Relaxed structures: Cmmm Nb5B6(010) on Fm-3m Au(110)

6 cells of Nb5B6(010) on 5 of Au(110), with [201] along [1-11]; the film is strained by +0.3% and −4.5% in the plane and +1.2% along its normal. The learned potential PET-MAD placed the film on the substrate, for up to three pairs of terminations. DFT then relaxed up to 6 Å on each side of the interface, with the rest of the substrate held and the rest of the film rigid, and the same atoms of each slab alone.

The interface (40 Au, 72 B and 60 Nb atoms), relaxed in r2SCAN+rVV10:
172
Lattice="-5.8147 4.1116 0 -2.9074 -8.2232 0 0 0 48" pbc="T T F"
Au -4.355 -6.171 7.335
Au -7.262 -2.059 7.335
Au -4.355 -2.059 7.335
Au -1.447 -2.059 7.335
Au -4.355 2.052 7.335
Au -5.81 -4.115 8.594
Au -2.903 -4.115 8.594
Au -5.81 -0.004 8.594
Au -2.903 -0.004 8.594
Au -5.81 4.108 8.594
Au -4.357 -6.169 10.178
Au -7.264 -2.057 10.178
Au -4.357 -2.057 10.178
Au -1.45 -2.057 10.178
Au -4.357 2.054 10.178
Au -8.72 -4.111 11.592
Au -5.813 -4.111 11.592
Au -2.906 -4.111 11.592
Au -5.813 0.001 11.592
Au -2.906 0.001 11.592
Au -4.401 -2.096 13.042
Au -7.223 -1.988 12.954
Au -4.508 -6.178 13.07
Au -4.407 1.973 13.278
Au -1.315 -2.236 13.38
Au -2.853 -8.038 14.344
Au -3.009 -4.2 14.377
Au -2.985 -0.215 14.386
Au -5.887 -4.118 14.614
Au -5.458 0.504 15.567
Au -7.261 -1.864 15.656
Au -4.968 -6.425 15.919
Au -4.096 -2.259 15.932
Au -1.076 -1.249 16.282
Au -1.83 -3.544 17.428
Au -4.434 2.445 17.511
Au -2.975 -7.21 17.675
Au -4.605 -4.418 17.668
Au -3.248 -0.241 17.655
Au -5.926 -1.748 17.903
Nb -5.277 -6.521 19.52
Nb -6.726 -3.856 19.534
Nb -3.715 -2.451 19.517
Nb -0.883 -1.085 19.46
Nb -5.295 0.425 19.514
Nb -2.394 -5.165 19.55
B -3.095 -7.239 20.434
B -4.529 -4.481 20.43
B -1.616 -3.104 20.435
B -5.979 -1.731 20.381
B -3.076 -0.364 20.418
B -4.538 2.373 20.458
B -3.816 -5.859 21.331
B -8.183 -4.484 21.331
B -5.252 -3.102 21.277
B -2.341 -1.733 21.323
B -6.71 -0.372 21.297
B -3.801 1.001 21.325
Nb -7.438 -2.428 22.139
Nb -4.534 -1.052 22.124
Nb -1.628 0.311 22.147
Nb -5.985 -5.162 22.154
Nb -3.078 -3.794 22.151
Nb -5.989 1.686 22.156
Nb -3.807 -5.856 24.015
Nb -8.168 -4.48 24.016
Nb -5.26 -3.108 24.014
Nb -2.355 -1.739 24.017
Nb -6.715 -0.371 24.014
Nb -3.808 1 24.014
B -5.988 -5.167 24.767
B -3.081 -3.796 24.767
B -7.442 -2.426 24.767
B -4.534 -1.055 24.767
B -1.627 0.315 24.767
B -5.988 1.686 24.767
B -5.261 -6.537 25.727
B -2.353 -5.166 25.727
B -6.714 -3.796 25.727
B -3.807 -2.425 25.727
B -0.9 -1.054 25.727
B -5.261 0.316 25.727
Nb -3.079 -7.222 26.641
Nb -4.533 -4.48 26.641
Nb -1.625 -3.11 26.641
Nb -5.986 -1.739 26.641
Nb -3.079 -0.369 26.641
Nb -4.533 2.372 26.641
B -5.261 -6.537 27.555
B -2.353 -5.166 27.555
B -6.714 -3.796 27.555
B -3.807 -2.425 27.555
B -0.9 -1.055 27.555
B -5.261 0.316 27.555
B -5.988 -5.166 28.515
B -3.081 -3.796 28.515
B -7.442 -2.425 28.515
B -4.534 -1.055 28.515
B -1.627 0.316 28.515
B -5.988 1.686 28.515
Nb -3.808 -5.852 29.276
Nb -8.169 -4.482 29.276
Nb -5.262 -3.111 29.276
Nb -2.355 -1.741 29.276
Nb -6.716 -0.37 29.276
Nb -3.808 1.001 29.276
Nb -5.989 -5.166 31.108
Nb -3.082 -3.795 31.108
Nb -7.443 -2.425 31.108
Nb -4.536 -1.054 31.108
Nb -1.628 0.316 31.108
Nb -5.989 1.687 31.108
B -3.808 -5.852 31.887
B -8.169 -4.481 31.887
B -5.261 -3.111 31.887
B -2.354 -1.74 31.887
B -6.715 -0.369 31.887
B -3.808 1.001 31.887
B -3.081 -7.222 32.907
B -4.535 -4.481 32.907
B -1.627 -3.11 32.907
B -5.988 -1.74 32.907
B -3.081 -0.369 32.907
B -4.535 2.372 32.907
Nb -5.262 -6.538 33.688
Nb -2.355 -5.167 33.688
Nb -6.716 -3.797 33.688
Nb -3.808 -2.426 33.688
Nb -0.901 -1.056 33.688
Nb -5.262 0.315 33.688
Nb -3.082 -7.222 35.52
Nb -4.536 -4.481 35.52
Nb -1.628 -3.11 35.52
Nb -5.99 -1.74 35.52
Nb -3.082 -0.369 35.52
Nb -4.536 2.372 35.52
B -5.262 -6.536 36.276
B -2.355 -5.166 36.276
B -6.716 -3.795 36.276
B -3.809 -2.425 36.276
B -0.901 -1.054 36.276
B -5.262 0.316 36.276
B -5.99 -5.165 37.228
B -3.083 -3.795 37.228
B -7.444 -2.424 37.228
B -4.537 -1.053 37.228
B -1.629 0.317 37.228
B -5.99 1.688 37.228
Nb -3.808 -5.85 38.137
Nb -8.169 -4.48 38.137
Nb -5.262 -3.109 38.137
Nb -2.354 -1.739 38.137
Nb -6.715 -0.368 38.137
Nb -3.808 1.003 38.137
B -5.99 -5.165 39.051
B -3.083 -3.795 39.051
B -7.444 -2.424 39.051
B -4.536 -1.053 39.051
B -1.629 0.317 39.051
B -5.99 1.688 39.051
B -5.264 -6.537 39.991
B -2.357 -5.166 39.991
B -6.717 -3.796 39.991
B -3.81 -2.425 39.991
B -0.903 -1.055 39.991
B -5.264 0.316 39.991
Nb -3.082 -7.221 40.721
Nb -4.535 -4.48 40.721
Nb -1.628 -3.11 40.721
Nb -5.989 -1.739 40.721
Nb -3.082 -0.369 40.721
Nb -4.535 2.372 40.721

The strained slab of Cmmm Nb5B6(010) alone (72 B and 60 Nb atoms), relaxed in r2SCAN+rVV10:
132
Lattice="-5.8147 4.1116 0 -2.9074 -8.2232 0 0 0 34.56" pbc="T T F"
Nb -2.369 -5.186 6.686
Nb -6.73 -3.815 6.686
Nb -3.823 -2.445 6.685
Nb -0.916 -1.074 6.686
Nb -5.277 0.296 6.685
Nb -2.369 1.667 6.686
B -3.096 -7.242 7.481
B -4.55 -4.5 7.481
B -1.643 -3.13 7.481
B -6.004 -1.76 7.481
B -3.096 -0.389 7.481
B -4.55 2.352 7.481
B -3.823 -5.871 8.412
B -5.277 -3.13 8.412
B -2.37 -1.76 8.412
B -6.73 -0.389 8.412
B -3.823 0.982 8.412
B -5.277 3.723 8.412
Nb -6.004 -5.186 9.245
Nb -3.096 -3.815 9.245
Nb -7.457 -2.445 9.245
Nb -4.55 -1.074 9.245
Nb -1.643 0.296 9.245
Nb -6.004 1.667 9.245
Nb -3.823 -5.871 11.117
Nb -5.277 -3.13 11.117
Nb -2.369 -1.759 11.117
Nb -6.73 -0.389 11.117
Nb -3.823 0.982 11.117
Nb -5.277 3.723 11.117
B -6.004 -5.186 11.866
B -3.097 -3.816 11.866
B -7.458 -2.445 11.866
B -4.55 -1.075 11.866
B -1.643 0.296 11.866
B -6.004 1.667 11.866
B -2.369 -5.185 12.825
B -6.73 -3.815 12.825
B -3.823 -2.444 12.825
B -0.916 -1.074 12.825
B -5.277 0.297 12.825
B -2.369 1.668 12.825
Nb -3.095 -7.241 13.739
Nb -4.549 -4.5 13.739
Nb -1.641 -3.129 13.739
Nb -6.002 -1.758 13.739
Nb -3.095 -0.388 13.739
Nb -4.549 2.353 13.739
B -2.369 -5.185 14.653
B -6.73 -3.815 14.653
B -3.823 -2.444 14.653
B -0.915 -1.074 14.653
B -5.277 0.297 14.653
B -2.369 1.667 14.653
B -6.004 -5.186 15.613
B -3.096 -3.815 15.613
B -7.457 -2.445 15.613
B -4.55 -1.074 15.613
B -1.643 0.297 15.613
B -6.004 1.667 15.613
Nb -3.824 -5.871 16.374
Nb -5.278 -3.13 16.374
Nb -2.371 -1.76 16.374
Nb -6.732 -0.389 16.374
Nb -3.824 0.981 16.374
Nb -5.278 3.723 16.374
Nb -6.005 -5.185 18.206
Nb -3.098 -3.815 18.206
Nb -7.459 -2.444 18.206
Nb -4.552 -1.073 18.206
Nb -1.644 0.297 18.206
Nb -6.005 1.668 18.206
B -3.824 -5.871 18.986
B -5.277 -3.13 18.986
B -2.37 -1.759 18.986
B -6.731 -0.389 18.986
B -3.824 0.982 18.986
B -5.277 3.723 18.986
B -3.097 -7.241 20.006
B -4.55 -4.5 20.006
B -1.643 -3.13 20.006
B -6.004 -1.759 20.006
B -3.097 -0.388 20.006
B -4.55 2.353 20.006
Nb -2.371 -5.186 20.786
Nb -6.732 -3.816 20.786
Nb -3.824 -2.445 20.786
Nb -0.917 -1.075 20.786
Nb -5.278 0.296 20.786
Nb -2.371 1.666 20.786
Nb -3.098 -7.241 22.618
Nb -4.552 -4.5 22.618
Nb -1.644 -3.13 22.618
Nb -6.005 -1.759 22.618
Nb -3.098 -0.389 22.618
Nb -4.552 2.353 22.618
B -2.371 -5.185 23.374
B -6.732 -3.815 23.374
B -3.824 -2.444 23.374
B -0.917 -1.073 23.374
B -5.278 0.297 23.374
B -2.371 1.668 23.374
B -6.006 -5.184 24.327
B -3.099 -3.814 24.327
B -7.46 -2.443 24.327
B -4.553 -1.073 24.327
B -1.645 0.298 24.327
B -6.006 1.668 24.327
Nb -3.824 -5.869 25.235
Nb -5.278 -3.128 25.235
Nb -2.37 -1.758 25.235
Nb -6.731 -0.387 25.235
Nb -3.824 0.983 25.235
Nb -5.278 3.724 25.235
B -6.006 -5.184 26.15
B -3.099 -3.814 26.15
B -7.46 -2.443 26.15
B -4.552 -1.073 26.15
B -1.645 0.298 26.15
B -6.006 1.668 26.15
B -2.372 -5.186 27.09
B -6.733 -3.815 27.09
B -3.826 -2.445 27.09
B -0.919 -1.074 27.09
B -5.28 0.297 27.09
B -2.372 1.667 27.09
Nb -3.098 -7.241 27.82
Nb -4.551 -4.499 27.82
Nb -1.644 -3.129 27.82
Nb -6.005 -1.758 27.82
Nb -3.098 -0.388 27.82
Nb -4.551 2.353 27.82

The interface (40 Au, 72 B and 60 Nb atoms), relaxed in r2SCAN+rVV10:
172
Lattice="-5.8147 4.1116 0 -2.9074 -8.2232 0 0 0 48" pbc="T T F"
Au -4.355 -6.171 7.323
Au -7.262 -2.059 7.323
Au -4.355 -2.059 7.323
Au -1.447 -2.059 7.323
Au -4.355 2.052 7.323
Au -5.81 -4.115 8.582
Au -2.903 -4.115 8.582
Au -5.81 -0.004 8.582
Au -2.903 -0.004 8.582
Au -5.81 4.108 8.582
Au -4.357 -6.169 10.166
Au -7.264 -2.057 10.166
Au -4.357 -2.057 10.166
Au -1.45 -2.057 10.166
Au -4.357 2.054 10.166
Au -8.72 -4.111 11.58
Au -5.813 -4.111 11.58
Au -2.906 -4.111 11.58
Au -5.813 0.001 11.58
Au -2.906 0.001 11.58
Au -4.309 -6.106 13.014
Au -7.332 -2.115 13.009
Au -4.268 -2.085 13.116
Au -4.46 2.09 13.122
Au -1.457 -2.056 13.197
Au -5.821 -4.104 14.389
Au -5.908 -0.186 14.362
Au -2.833 0.185 14.366
Au -0.053 -0.124 14.746
Au -2.873 -3.986 14.75
Au -4.517 -6.018 15.816
Au -7.147 -2.2 15.812
Au -3.894 -1.61 16.005
Au -4.873 1.607 16.014
Au -7.261 -4.525 17.54
Au -4.383 -3.7 17.544
Au -1.476 -2.061 17.47
Au -5.896 -0.591 17.671
Au -2.859 0.584 17.667
Au -2.923 -6.173 17.946
Nb -2.199 -4.013 19.539
Nb -3.603 -1.446 19.512
Nb -0.741 -0.107 19.538
Nb -5.153 1.44 19.511
Nb -5.194 -5.452 19.554
Nb -6.469 -2.777 19.556
B -2.924 -6.171 20.361
B -7.293 -4.795 20.425
B -4.37 -3.436 20.425
B -1.471 -2.06 20.447
B -5.815 -0.675 20.395
B -2.94 0.668 20.395
B -3.651 -4.81 21.253
B -8.012 -3.421 21.253
B -5.093 -2.051 21.287
B -2.213 -0.689 21.285
B -6.543 0.682 21.285
B -3.662 2.044 21.286
Nb -4.378 -6.858 22.202
Nb -5.831 -4.115 22.226
Nb -2.928 -2.745 22.227
Nb -7.284 -1.373 22.202
Nb -4.378 -0.004 22.211
Nb -5.828 2.738 22.227
B -3.65 -4.806 23.123
B -8.013 -3.425 23.123
B -5.103 -2.058 23.128
B -2.201 -0.686 23.129
B -6.555 0.679 23.129
B -3.653 2.051 23.127
B -2.924 -6.171 24.075
B -7.286 -4.799 24.082
B -4.377 -3.431 24.082
B -1.47 -2.059 24.085
B -5.832 -0.69 24.081
B -2.924 0.683 24.081
Nb -5.105 -5.486 24.855
Nb -2.197 -4.115 24.855
Nb -6.558 -2.745 24.855
Nb -3.651 -1.374 24.855
Nb -0.743 -0.004 24.855
Nb -5.105 1.367 24.855
Nb -2.925 -6.17 26.687
Nb -7.286 -4.8 26.687
Nb -4.378 -3.429 26.687
Nb -1.471 -2.059 26.687
Nb -5.832 -0.688 26.687
Nb -2.925 0.682 26.687
B -5.104 -5.485 27.467
B -2.197 -4.115 27.467
B -6.558 -2.744 27.467
B -3.65 -1.374 27.467
B -0.743 -0.003 27.467
B -5.104 1.367 27.467
B -4.377 -6.856 28.487
B -5.831 -4.115 28.487
B -2.923 -2.744 28.487
B -7.284 -1.374 28.487
B -4.377 -0.003 28.487
B -5.831 2.738 28.487
Nb -3.651 -4.801 29.267
Nb -8.012 -3.43 29.267
Nb -5.105 -2.06 29.267
Nb -2.197 -0.689 29.267
Nb -6.558 0.681 29.267
Nb -3.651 2.052 29.267
Nb -4.378 -6.856 31.099
Nb -5.832 -4.115 31.099
Nb -2.925 -2.744 31.099
Nb -7.286 -1.374 31.099
Nb -4.378 -0.003 31.099
Nb -5.832 2.738 31.099
B -3.65 -4.801 31.86
B -8.011 -3.43 31.86
B -5.104 -2.06 31.86
B -2.196 -0.689 31.86
B -6.557 0.681 31.86
B -3.65 2.052 31.86
B -2.923 -6.17 32.82
B -7.284 -4.8 32.82
B -4.376 -3.429 32.82
B -1.469 -2.059 32.82
B -5.83 -0.688 32.82
B -2.923 0.682 32.82
Nb -5.102 -5.485 33.734
Nb -2.195 -4.114 33.734
Nb -6.556 -2.744 33.734
Nb -3.648 -1.373 33.734
Nb -0.741 -0.003 33.734
Nb -5.102 1.368 33.734
B -2.923 -6.17 34.648
B -7.284 -4.8 34.648
B -4.376 -3.429 34.648
B -1.469 -2.059 34.648
B -5.83 -0.688 34.648
B -2.923 0.682 34.648
B -3.65 -4.8 35.608
B -8.011 -3.43 35.608
B -5.104 -2.059 35.608
B -2.196 -0.689 35.608
B -6.557 0.682 35.608
B -3.65 2.053 35.608
Nb -4.377 -6.856 36.362
Nb -5.831 -4.115 36.362
Nb -2.924 -2.744 36.362
Nb -7.285 -1.373 36.362
Nb -4.377 -0.003 36.362
Nb -5.831 2.738 36.362
Nb -3.649 -4.801 38.197
Nb -8.01 -3.43 38.197
Nb -5.103 -2.06 38.197
Nb -2.196 -0.689 38.197
Nb -6.557 0.682 38.197
Nb -3.649 2.052 38.197
B -4.377 -6.856 38.982
B -5.831 -4.115 38.982
B -2.924 -2.744 38.982
B -7.285 -1.374 38.982
B -4.377 -0.003 38.982
B -5.831 2.738 38.982
B -5.105 -5.486 39.945
B -2.197 -4.116 39.945
B -6.558 -2.745 39.945
B -3.651 -1.375 39.945
B -0.744 -0.004 39.945
B -5.105 1.366 39.945
Nb -2.923 -6.171 40.73
Nb -7.284 -4.8 40.73
Nb -4.376 -3.43 40.73
Nb -1.469 -2.059 40.73
Nb -5.83 -0.688 40.73
Nb -2.923 0.682 40.73

The strained slab of Cmmm Nb5B6(010) alone (72 B and 60 Nb atoms), relaxed in r2SCAN+rVV10:
132
Lattice="-5.8147 4.1116 0 -2.9074 -8.2232 0 0 0 34.56" pbc="T T F"
Nb -5.107 -5.489 6.722
Nb -2.2 -4.118 6.722
Nb -6.561 -2.747 6.722
Nb -3.653 -1.377 6.722
Nb -0.746 -0.006 6.722
Nb -5.107 1.364 6.722
B -2.927 -6.174 7.441
B -7.288 -4.803 7.441
B -4.38 -3.433 7.441
B -1.473 -2.062 7.441
B -5.834 -0.692 7.441
B -2.927 0.679 7.441
B -3.653 -4.803 8.364
B -8.015 -3.433 8.364
B -5.107 -2.062 8.364
B -2.2 -0.692 8.364
B -6.561 0.679 8.364
B -3.653 2.05 8.364
Nb -4.381 -6.859 9.315
Nb -5.834 -4.118 9.315
Nb -2.927 -2.747 9.315
Nb -7.288 -1.377 9.315
Nb -4.381 -0.006 9.315
Nb -5.834 2.735 9.315
B -3.654 -4.803 10.217
B -8.015 -3.433 10.217
B -5.107 -2.062 10.217
B -2.2 -0.692 10.217
B -6.561 0.679 10.217
B -3.654 2.05 10.217
B -2.927 -6.174 11.169
B -7.288 -4.803 11.169
B -4.38 -3.433 11.169
B -1.473 -2.062 11.169
B -5.834 -0.691 11.169
B -2.927 0.679 11.169
Nb -5.107 -5.488 11.943
Nb -2.2 -4.118 11.943
Nb -6.561 -2.747 11.943
Nb -3.653 -1.377 11.943
Nb -0.746 -0.006 11.943
Nb -5.107 1.364 11.943
Nb -2.927 -6.173 13.775
Nb -7.288 -4.802 13.775
Nb -4.381 -3.432 13.775
Nb -1.474 -2.061 13.775
Nb -5.835 -0.691 13.775
Nb -2.927 0.68 13.775
B -5.106 -5.488 14.555
B -2.199 -4.117 14.555
B -6.56 -2.747 14.555
B -3.653 -1.376 14.555
B -0.746 -0.006 14.555
B -5.106 1.365 14.555
B -4.38 -6.858 15.575
B -5.833 -4.117 15.575
B -2.926 -2.747 15.575
B -7.287 -1.376 15.575
B -4.38 -0.006 15.575
B -5.833 2.735 15.575
Nb -3.653 -4.804 16.355
Nb -8.014 -3.433 16.355
Nb -5.107 -2.062 16.355
Nb -2.2 -0.692 16.355
Nb -6.561 0.679 16.355
Nb -3.653 2.049 16.355
Nb -4.381 -6.858 18.187
Nb -5.835 -4.117 18.187
Nb -2.927 -2.747 18.187
Nb -7.288 -1.376 18.187
Nb -4.381 -0.006 18.187
Nb -5.835 2.735 18.187
B -3.653 -4.803 18.948
B -8.014 -3.433 18.948
B -5.106 -2.062 18.948
B -2.199 -0.692 18.948
B -6.56 0.679 18.948
B -3.653 2.049 18.948
B -2.925 -6.173 19.908
B -7.286 -4.802 19.908
B -4.379 -3.432 19.908
B -1.472 -2.061 19.908
B -5.833 -0.691 19.908
B -2.925 0.68 19.908
Nb -5.105 -5.487 20.822
Nb -2.197 -4.117 20.822
Nb -6.558 -2.746 20.822
Nb -3.651 -1.376 20.822
Nb -0.744 -0.005 20.822
Nb -5.105 1.366 20.822
B -2.925 -6.173 21.736
B -7.286 -4.802 21.736
B -4.379 -3.432 21.736
B -1.472 -2.061 21.736
B -5.833 -0.691 21.736
B -2.925 0.68 21.736
B -3.653 -4.803 22.696
B -8.014 -3.432 22.696
B -5.106 -2.062 22.696
B -2.199 -0.691 22.696
B -6.56 0.679 22.696
B -3.653 2.05 22.696
Nb -4.38 -6.858 23.45
Nb -5.834 -4.117 23.45
Nb -2.926 -2.746 23.45
Nb -7.287 -1.376 23.45
Nb -4.38 -0.005 23.45
Nb -5.834 2.736 23.45
Nb -3.652 -4.803 25.285
Nb -8.013 -3.433 25.285
Nb -5.106 -2.062 25.285
Nb -2.198 -0.691 25.285
Nb -6.559 0.679 25.285
Nb -3.652 2.05 25.285
B -4.38 -6.858 26.07
B -5.834 -4.117 26.07
B -2.926 -2.747 26.07
B -7.287 -1.376 26.07
B -4.38 -0.006 26.07
B -5.834 2.736 26.07
B -5.107 -5.489 27.033
B -2.2 -4.118 27.033
B -6.561 -2.748 27.033
B -3.654 -1.377 27.033
B -0.746 -0.007 27.033
B -5.107 1.364 27.033
Nb -2.925 -6.173 27.818
Nb -7.286 -4.803 27.818
Nb -4.379 -3.432 27.818
Nb -1.471 -2.061 27.818
Nb -5.833 -0.691 27.818
Nb -2.925 0.68 27.818
